Relaxed crystal structures

AgAlTi2O6 (P-3m1), relaxed in r2SCAN:
{"group": "P-3m1", "cell": {"a": 3.099, "c": 12.703}, "sites": [["Ag", "1a", 0, 0, 0], ["Al", "1b", 0, 0, 0.5], ["Ti", "2d", "1/3", "2/3", 0.2543], ["O", "2c", 0, 0, 0.1634], ["O", "2d", "1/3", "2/3", 0.4281], ["O", "2d", "1/3", "2/3", 0.7038]]}

AgAlTi2O6 (Pnma), relaxed in r2SCAN:
{"group": "Pnma", "cell": {"a": 9.106, "b": 8.769, "c": 10.653}, "sites": [["Ag", "8d", 0.7596, 0.5654, 0.6596], ["Al", "4c", 0.4141, 0.25, 0.1016], ["Ti", "8d", 0.4157, 0.5846, 0.1031], ["Al", "4c", 0.4401, 0.25, 0.6197], ["Ti", "8d", 0.4393, 0.5837, 0.6103], ["O", "4c", 0.2071, 0.25, 0.1406], ["O", "8d", 0.2021, 0.5883, 0.1362], ["O", "4c", 0.1092, 0.25, 0.4833], ["O", "8d", 0.1086, 0.5864, 0.4899], ["O", "4c", 0.5201, 0.25, 0.7842], ["O", "8d", 0.5264, 0.589, 0.7841], ["O", "4c", 0.4283, 0.25, 0.431], ["O", "8d", 0.4322, 0.5873, 0.4269]]}

AgAlTi2O6 (Pbam), relaxed in r2SCAN:
{"group": "Pbam", "cell": {"a": 9.289, "b": 26.305, "c": 2.895}, "sites": [["Ag", "2a", 0, 0, 0], ["Ag", "4h", 0.7803, 0.0481, 0.5], ["Al", "2c", 0, 0.5, 0], ["Al", "4g", 0.04, 0.3027, 0], ["Ti", "4h", 0.3635, 0.2968, 0.5], ["Ti", "4g", 0.0571, 0.125, 0], ["Ti", "4h", 0.3952, 0.0922, 0.5], ["O", "4h", 0.3713, 0.0124, 0.5], ["O", "4g", 0.2552, 0.1008, 0], ["O", "4h", 0.0765, 0.1707, 0.5], ["O", "4h", 0.4628, 0.159, 0.5], ["O", "4h", 0.1656, 0.2864, 0.5], ["O", "4g", 0.4215, 0.2512, 0], ["O", "4g", 0.3519, 0.3458, 0], ["O", "4g", 0.5238, 0.0719, 0], ["O", "4h", 0.4967, 0.4222, 0.5]]}

AgAlTi2O6 (C2/m), relaxed in r2SCAN:
{"group": "C2/m", "cell": {"a": 5.049, "b": 8.706, "c": 15.249, "beta": 96.62}, "sites": [["Al", "2a", 0, 0, 0], ["Al", "4g", 0, 0.3269, 0], ["Ag", "2d", 0.5, 0, 0.5], ["Ag", "4h", 0.5, 0.3332, 0.5], ["Ti", "4i", 0.7004, 0, 0.1624], ["Ti", "8j", 0.7517, 0.3351, 0.2941], ["O", "4i", 0.3952, 0, 0.0707], ["O", "8j", 0.3442, 0.3447, 0.0607], ["O", "4i", 0.0653, 0, 0.2223], ["O", "8j", 0.0738, 0.3368, 0.2231], ["O", "4i", 0.4004, 0, 0.3642], ["O", "8j", 0.4739, 0.31, 0.3635]]}

AgAlTi2O6 (R-3), relaxed in r2SCAN:
{"group": "R-3", "cell": {"a": 5.02, "c": 30.134}, "sites": [["Ag", "6c", 0, 0, 0.1774], ["Al", "6c", 0, 0, 0.3251], ["Ti", "6c", 0, 0, 0.0702], ["Ti", "6c", 0, 0, 0.4169], ["O", "18f", 0.0074, 0.3105, 0.3682], ["O", "18f", 0.0182, 0.6378, 0.775]]}

AgAlTi2O6 (P21/m), relaxed in r2SCAN:
{"group": "P2_1/m", "cell": {"a": 5.03, "b": 21.248, "c": 4.99, "beta": 119.99}, "sites": [["Ag", "2e", 0.0314, 0.25, 0.3488], ["Ag", "2e", 0.6885, 0.25, 0.6878], ["Al", "4f", 0.3324, 0.0121, 0.6667], ["Ti", "4f", 0.0069, 0.1002, -0.0041], ["Ti", "4f", 0.6572, 0.1181, 0.3203], ["O", "4f", 0.362, 0.0494, 0.3389], ["O", "4f", 0.6581, 0.0495, 0.0244], ["O", "4f", 0.9754, 0.0492, 0.6376], ["O", "4f", 0.3099, 0.1531, 0.022], ["O", "4f", 0.9767, 0.1528, 0.2937], ["O", "4f", 0.7007, 0.1524, 0.6795]]}

AgAlTi2O6 (P31m), relaxed in r2SCAN:
{"group": "P31m", "cell": {"a": 4.98, "c": 29.804}, "sites": [["Ag", "1a", 0, 0, 0], ["Ag", "2b", "1/3", "2/3", 0.0014], ["Ag", "3c", 0.333, 0, 0.7951], ["Al", "3c", 0.6646, 0, 0.1038], ["Al", "3c", 0.6664, 0, 0.898], ["Ti", "1a", 0, 0, 0.1861], ["Ti", "1a", 0, 0, 0.3299], ["Ti", "1a", 0, 0, 0.4753], ["Ti", "1a", 0, 0, 0.6207], ["Ti", "2b", "1/3", "2/3", 0.2545], ["Ti", "2b", "1/3", "2/3", 0.4], ["Ti", "2b", "1/3", "2/3", 0.5454], ["Ti", "2b", "1/3", "2/3", 0.6902], ["O", "1a", 0, 0, 0.0695], ["O", "1a", 0, 0, 0.9299], ["O", "2b", "1/3", "2/3", 0.0731], ["O", "2b", "1/3", "2/3", 0.9301], ["O", "3c", 0.3091, 0, 0.1369], ["O", "3c", 0.3326, 0, 0.8659], ["O", "3c", 0.3384, 0, 0.2871], ["O", "3c", 0.3392, 0, 0.4325], ["O", "3c", 0.3399, 0, 0.578], ["O", "3c", 0.3768, 0, 0.7257], ["O", "3c", 0.669, 0, 0.217], ["O", "3c", 0.6732, 0, 0.3626], ["O", "3c", 0.6734, 0, 0.508], ["O", "3c", 0.6772, 0, 0.6538]]}

AgAlTi2O6 (Pm), relaxed in r2SCAN:
{"group": "Pm", "cell": {"a": 4.78, "b": 2.938, "c": 62.418, "beta": 90}, "sites": [["Ti", "1a", 0, 0, 0], ["O", "1b", 0.8242, 0.5, 0.0148], ["O", "1a", 0.3258, 0, 0.0214], ["Ti", "1b", 0.4988, 0.5, 0.0365], ["O", "1a", 0.6947, 0, 0.0511], ["O", "1b", 0.1945, 0.5, 0.0574], ["Ti", "1a", -0.0006, 0, 0.0722], ["O", "1b", 0.826, 0.5, 0.087], ["O", "1a", 0.3257, 0, 0.0934], ["Ti", "1b", 0.4985, 0.5, 0.1085], ["O", "1a", 0.6937, 0, 0.1231], ["O", "1b", 0.1937, 0.5, 0.1293], ["Ti", "1a", -0.001, 0, 0.1441], ["O", "1b", 0.8255, 0.5, 0.159], ["O", "1a", 0.3252, 0, 0.1654], ["Ti", "1b", 0.4984, 0.5, 0.1804], ["O", "1a", 0.6932, 0, 0.1951], ["O", "1b", 0.1932, 0.5, 0.2013], ["Ti", "1a", -0.0012, 0, 0.2161], ["O", "1b", 0.825, 0.5, 0.231], ["O", "1a", 0.3248, 0, 0.2374], ["Ti", "1b", 0.4986, 0.5, 0.2523], ["O", "1a", 0.693, 0, 0.2671], ["O", "1b", 0.193, 0.5, 0.2733], ["Ti", "1a", -0.0013, 0, 0.288], ["O", "1b", 0.8249, 0.5, 0.303], ["O", "1a", 0.325, 0, 0.3093], ["Ti", "1b", 0.4989, 0.5, 0.3243], ["O", "1a", 0.6933, 0, 0.339], ["O", "1b", 0.1933, 0.5, 0.3453], ["Ti", "1a", -0.0014, 0, 0.36], ["O", "1b", 0.8253, 0.5, 0.375], ["O", "1a", 0.3256, 0, 0.3813], ["Ti", "1b", 0.4992, 0.5, 0.3962], ["O", "1a", 0.6939, 0, 0.411], ["O", "1b", 0.1939, 0.5, 0.4173], ["Ti", "1a", -0.0012, 0, 0.4319], ["O", "1b", 0.8259, 0.5, 0.447], ["O", "1a", 0.3262, 0, 0.4533], ["Ti", "1b", 0.4997, 0.5, 0.4682], ["O", "1a", 0.6948, 0, 0.483], ["O", "1b", 0.195, 0.5, 0.4893], ["Ti", "1a", -0.0008, 0, 0.5038], ["O", "1b", 0.8262, 0.5, 0.5189], ["O", "1a", 0.3246, 0, 0.5255], ["Ti", "1b", 0.5004, 0.5, 0.5404], ["O", "1a", 0.6934, 0, 0.5552], ["O", "1b", 0.1948, 0.5, 0.5614], ["Al", "1a", 0.0154, 0, 0.5702], ["O", "1a", 0.9646, 0, 0.597], ["Ag", "1a", 0.7053, 0, 0.6238], ["Ag", "1b", 0.2065, 0.5, 0.6209], ["O", "1a", 0.6099, 0, 0.6564], ["O", "1b", 0.1143, 0.5, 0.6564], ["Al", "1a", 0.9494, 0, 0.6717], ["Al", "1b", 0.4448, 0.5, 0.6719], ["O", "1a", 0.2816, 0, 0.6875], ["O", "1b", 0.7808, 0.5, 0.6872], ["Ag", "1a", 0.2773, 0, 0.7212], ["Ag", "1b", 0.7773, 0.5, 0.721], ["O", "1a", 0.2736, 0, 0.7549], ["O", "1b", 0.7738, 0.5, 0.7549], ["Al", "1a", 0.6078, 0, 0.7703], ["Al", "1b", 0.1075, 0.5, 0.7703], ["O", "1a", 0.9414, 0, 0.7858], ["O", "1b", 0.4417, 0.5, 0.7857], ["Ag", "1a", 0.9376, 0, 0.8196], ["Ag", "1b", 0.4375, 0.5, 0.8195], ["O", "1a", 0.9328, 0, 0.8534], ["O", "1b", 0.4312, 0.5, 0.8533], ["Al", "1a", 0.2676, 0, 0.8686], ["Al", "1b", 0.7633, 0.5, 0.8691], ["O", "1a", 0.5999, 0, 0.8842], ["O", "1b", 0.0986, 0.5, 0.8842], ["Ag", "1a", 0.7115, 0, 0.9198], ["Ag", "1b", 0.2082, 0.5, 0.9165], ["O", "1b", 0.4644, 0.5, 0.9434], ["Al", "1b", 0.5148, 0.5, 0.9702], ["O", "1a", 0.6942, 0, 0.979], ["O", "1b", 0.1929, 0.5, 0.9852]]}

AgAlTi2O6 (C2/m), relaxed in r2SCAN:
{"group": "C2/m", "cell": {"a": 91.541, "b": 2.922, "c": 6.456, "beta": 89.44}, "sites": [["Ti", "4i", 0.0178, 0, 0.2479], ["Ti", "4i", 0.0179, 0.5, 0.748], ["O", "4i", 0.0179, 0, 0.5521], ["O", "4i", 0.0178, 0, 0.9438], ["O", "4i", 0.0038, 0.5, 0.2506], ["O", "4i", 0.0317, 0.5, 0.2451], ["Ti", "4i", 0.0535, 0, 0.7443], ["Ti", "4i", 0.0534, 0.5, 0.2447], ["O", "4i", 0.0536, 0, 0.0485], ["O", "4i", 0.0532, 0, 0.4406], ["O", "4i", 0.0396, 0.5, 0.7476], ["O", "4i", 0.0676, 0.5, 0.7399], ["Ti", "4i", 0.089, 0, 0.2436], ["Ti", "4i", 0.0892, 0.5, 0.7447], ["O", "4i", 0.0897, 0, 0.548], ["O", "4i", 0.0886, 0, 0.9385], ["O", "4i", 0.075, 0.5, 0.2484], ["O", "4i", 0.1028, 0.5, 0.2329], ["Ti", "4i", 0.1249, 0, 0.735], ["Al", "4i", 0.1225, 0.5, 0.2432], ["O", "4i", 0.1275, 0, 0.0655], ["O", "4i", 0.1242, 0, 0.4398], ["O", "4i", 0.1112, 0.5, 0.7609], ["O", "4i", 0.1396, 0.5, 0.7293], ["Ti", "4i", 0.1585, 0.5, 0.5967], ["Al", "4i", 0.1858, 0, 0.7167], ["Al", "4i", 0.2114, 0.5, 0.8302], ["Al", "4i", 0.2371, 0, 0.9434], ["O", "4i", 0.1656, 0, 0.786], ["O", "4i", 0.191, 0.5, 0.8949], ["O", "4i", 0.2167, 0, 0.0092], ["O", "4i", 0.2425, 0.5, 0.1228], ["O", "4i", 0.1553, 0, 0.4173], ["O", "4i", 0.1804, 0.5, 0.5363], ["O", "4i", 0.206, 0, 0.6501], ["O", "4i", 0.2317, 0.5, 0.7639], ["Ag", "4i", 0.1552, 0, 0.0862], ["Ag", "4i", 0.1841, 0.5, 0.2095], ["Ag", "4i", 0.2108, 0, 0.3274], ["Ag", "4i", 0.237, 0.5, 0.4428]]}

AgAlTi2O6 (Immm), relaxed in r2SCAN:
{"group": "Immm", "cell": {"a": 3.691, "b": 16.546, "c": 8.883}, "sites": [["Al", "4g", 0, 0.3041, 0], ["Ti", "8l", 0, 0.3162, 0.3353], ["O", "8l", 0, 0.3753, 0.1609], ["O", "4h", 0, 0.3823, 0.5], ["O", "8l", 0, 0.2203, 0.1619], ["O", "4h", 0, 0.2222, 0.5], ["Ag", "4j", 0, 0.5, 0.1603]]}

AgAlTi2O6 (C2/m), relaxed in r2SCAN:
{"group": "C2/m", "cell": {"a": 15.13, "b": 3.708, "c": 9.318, "beta": 123.75}, "sites": [["Ag", "4i", 0.008, 0, 0.1547], ["Al", "4i", 0.3276, 0, 0.1204], ["Ti", "4i", 0.2888, 0, 0.7719], ["Ti", "4i", 0.4018, 0, 0.5065], ["O", "4i", 0.1369, 0, 0.5391], ["O", "4i", 0.1976, 0, 0.8937], ["O", "4i", 0.2568, 0, 0.2502], ["O", "4i", 0.3677, 0, 0.6774], ["O", "4i", 0.3952, 0, 0.0024], ["O", "4i", 0.4529, 0, 0.3399]]}

AgAlTi2O6 (C2/m), relaxed in r2SCAN:
{"group": "C2/m", "cell": {"a": 14.956, "b": 3.706, "c": 9.292, "beta": 121.83}, "sites": [["Ag", "4i", 0.0325, 0, 0.1648], ["Ti", "4i", 0.3451, 0, 0.1294], ["Al", "4i", 0.2739, 0, 0.7603], ["Ti", "4i", 0.3885, 0, 0.5057], ["O", "4i", 0.142, 0, 0.5499], ["O", "4i", 0.1977, 0, 0.8869], ["O", "4i", 0.2546, 0, 0.2547], ["O", "4i", 0.3583, 0, 0.6702], ["O", "4i", 0.3936, 0, 0.9888], ["O", "4i", 0.4621, 0, 0.3429]]}

AgAlTi2O6 (C2/m), relaxed in r2SCAN:
{"group": "C2/m", "cell": {"a": 14.911, "b": 3.701, "c": 18.852, "beta": 123.17}, "sites": [["Ag", "4i", 0.0607, 0, 0.2507], ["Ag", "4i", 0.031, 0, 0.0851], ["Ti", "4i", 0.2502, 0, 0.719], ["Al", "4i", 0.2811, 0, 0.8886], ["Ti", "4i", 0.3462, 0, 0.0675], ["Al", "4i", 0.376, 0, 0.2324], ["Ti", "4i", 0.4377, 0, 0.4104], ["Ti", "4i", 0.3464, 0, 0.5716], ["O", "4i", 0.1011, 0, 0.6089], ["O", "4i", 0.1518, 0, 0.7758], ["O", "4i", 0.1985, 0, 0.9432], ["O", "4i", 0.2456, 0, 0.1188], ["O", "4i", 0.2958, 0, 0.2893], ["O", "4i", 0.3199, 0, 0.6624], ["O", "4i", 0.3542, 0, 0.8335], ["O", "4i", 0.4015, 0, 1.0022], ["O", "4i", 0.4514, 0, 0.1796], ["O", "4i", 0.5021, 0, 0.3422], ["O", "4i", 0.1919, 0, 0.4545], ["O", "4i", 0.4167, 0, 0.5037]]}

AgAlTi2O6 (C2/m), relaxed in r2SCAN:
{"group": "C2/m", "cell": {"a": 22.146, "b": 3.681, "c": 6.147, "beta": 95}, "sites": [["Al", "4i", 0.2756, 0, 0.1617], ["Ti", "4i", 0.3472, 0.5, 0.4924], ["Ti", "4i", 0.3626, 0.5, 0.9709], ["O", "4i", 0.2806, 0.5, 0.1201], ["O", "4i", 0.2944, 0.5, 0.7008], ["O", "4i", 0.3286, 0, 0.4109], ["O", "4i", 0.3439, 0, 0.9868], ["O", "4i", 0.4054, 0.5, 0.2436], ["O", "4i", 0.4088, 0.5, 0.7193], ["Ag", "4i", 0.4976, 0.5, 0.2588]]}

AgAlTi2O6 (C2/m), relaxed in r2SCAN:
{"group": "C2/m", "cell": {"a": 46.968, "b": 2.911, "c": 6.426, "beta": 96.49}, "sites": [["Ti", "4i", 0.0347, 0, 0.2825], ["Ti", "4i", 0.0352, 0.5, 0.7836], ["O", "4i", 0.0368, 0, 0.5886], ["O", "4i", 0.0337, 0, 0.977], ["O", "4i", 0.007, 0.5, 0.2657], ["O", "4i", 0.0617, 0.5, 0.2951], ["Ti", "4i", 0.1052, 0, 0.841], ["Al", "4i", 0.1006, 0.5, 0.3433], ["O", "4i", 0.1104, 0, 0.1727], ["O", "4i", 0.1038, 0, 0.542], ["O", "4i", 0.0785, 0.5, 0.8418], ["O", "4i", 0.1343, 0.5, 0.8588], ["Ti", "4i", 0.1711, 0.5, 0.7574], ["Al", "4i", 0.225, 0, 0.9212], ["O", "4i", 0.1855, 0, 0.9586], ["O", "4i", 0.2353, 0.5, 0.1098], ["O", "4i", 0.1648, 0, 0.5715], ["O", "4i", 0.2144, 0.5, 0.7326], ["Ag", "4i", 0.1656, 0, 0.2418], ["Ag", "4i", 0.2229, 0.5, 0.4159]]}
